Relaxed structures: P-3m1 Rb2PtC2(10-10) on P63mc BeO(10-10)

3 cells of Rb2PtC2(10-10) on 7 of BeO(10-10), with [0001] along [1-21-3]; the film is strained by +0.6% and −2.0% in the plane and +0.7% along its normal. The learned potential PET-MAD placed the film on the substrate, for up to three pairs of terminations. DFT then relaxed up to 6 Å on each side of the interface, with the rest of the substrate held and the rest of the film rigid, and the same atoms of each slab alone.

The strained slab of P-3m1 Rb2PtC2(10-10) alone (30 C, 15 Pt and 30 Rb atoms), relaxed in r2SCAN+rVV10:
75
Lattice="2.6887 4.3662 0 -13.4435 8.7324 0 0 0 34.56" pbc="T T F"
Rb 0.654 1.628 6.527
Rb -3.829 4.537 6.527
Rb -8.307 7.452 6.528
C -2.314 1.884 7.933
Pt -0.639 4.606 7.931
C -6.789 4.804 7.933
Pt -5.114 7.526 7.931
C -11.273 7.712 7.933
Pt -9.598 10.434 7.931
C -1.654 2.963 7.958
C -6.129 5.884 7.957
C -10.613 8.791 7.957
Rb 2.274 4.215 9.558
Rb -2.208 7.12 9.559
Rb -6.689 10.035 9.559
Rb -1.469 3.199 11.04
Rb -5.952 6.107 11.04
Rb -10.431 9.021 11.04
C -0.225 0.306 12.613
C 0.545 1.306 12.619
Pt 1.502 2.992 12.617
C -4.706 3.217 12.613
C -3.936 4.217 12.619
Pt -2.979 5.903 12.617
C -9.187 6.128 12.613
C -8.417 7.128 12.619
Pt -7.46 8.813 12.617
Rb 0.018 5.681 14.176
Rb -4.463 8.592 14.176
Rb -8.944 11.503 14.176
Rb 0.75 1.743 15.724
Rb -3.731 4.654 15.724
Rb -8.212 7.565 15.724
C -2.465 1.761 17.282
C -1.695 2.762 17.288
Pt -0.738 4.447 17.286
C -6.947 4.672 17.282
C -6.177 5.672 17.288
Pt -5.219 7.358 17.286
C -11.428 7.583 17.282
C -10.658 8.583 17.288
Pt -9.701 10.269 17.286
Rb 2.258 4.226 18.845
Rb -2.223 7.137 18.845
Rb -6.704 10.047 18.845
Rb -1.49 3.199 20.393
Rb -5.971 6.11 20.393
Rb -10.452 9.02 20.393
C -0.225 0.306 21.951
C 0.545 1.306 21.957
Pt 1.502 2.992 21.956
C -4.706 3.217 21.951
C -3.936 4.217 21.957
Pt -2.979 5.903 21.956
C -9.187 6.128 21.951
C -8.417 7.128 21.957
Pt -7.46 8.813 21.956
Rb -0.014 5.674 23.502
Rb -4.495 8.585 23.502
Rb -8.976 11.496 23.502
Rb 0.737 1.766 24.974
Rb -3.744 4.676 24.974
Rb -8.225 7.587 24.974
C 0.162 5.913 26.544
C -4.319 8.824 26.544
C -8.8 11.735 26.544
C -1.862 2.618 26.565
Pt -0.852 4.267 26.584
C -6.343 5.529 26.565
Pt -5.333 7.178 26.584
C -10.824 8.44 26.565
Pt -9.814 10.088 26.584
Rb 2.368 4.385 27.997
Rb -2.113 7.295 27.997
Rb -6.594 10.206 27.997
